Relaxed crystal structures

HgBr2 (Cmc21), relaxed in r2SCAN+D4:
{"group": "Cmc2_1", "cell": {"a": 4.549, "b": 6.867, "c": 12.603}, "sites": [["Hg", "4a", 0, 0.1633, 0], ["Br", "4a", 0, 0.1085, 0.3698], ["Br", "4a", 0, 0.4355, 0.13]]}

HgI2 (Cmc21), relaxed in r2SCAN+D4:
{"group": "Cmc2_1", "cell": {"a": 4.734, "b": 7.47, "c": 13.905}, "sites": [["Hg", "4a", 0, 0.1539, 0], ["I", "4a", 0, 0.1013, 0.3676], ["I", "4a", 0, 0.41, 0.1322]]}

HgBr (I4/mmm), relaxed in r2SCAN+D4:
{"group": "I4/mmm", "cell": {"a": 4.668, "c": 11.262}, "sites": [["Hg", "4e", 0, 0, 0.1145], ["Br", "4e", 0, 0, 0.3434]]}

HgBr4 (I4/m), relaxed in r2SCAN+D4:
{"group": "I4/m", "cell": {"a": 6.498, "c": 7.3}, "sites": [["Hg", "2a", 0, 0, 0], ["Br", "8h", 0.3464, 0.1972, 0]]}

HgI2 (R-3m), relaxed in r2SCAN+D4:
{"group": "R-3m", "cell": {"a": 4.62, "c": 24.758}, "sites": [["Hg", "3a", 0, 0, 0], ["I", "6c", 0, 0, 0.1041]]}

HgI2 (C2/m), relaxed in r2SCAN+D4:
{"group": "C2/m", "cell": {"a": 7.404, "b": 4.781, "c": 7.202, "beta": 102.82}, "sites": [["Hg", "2a", 0, 0, 0], ["I", "4i", 0.318, 0, 0.2585]]}

HgI2 (C2/m), relaxed in r2SCAN+D4:
{"group": "C2/m", "cell": {"a": 7.455, "b": 4.718, "c": 7.095, "beta": 97.75}, "sites": [["Hg", "2a", 0, 0, 0], ["I", "4i", 0.7771, 0, 0.2615]]}
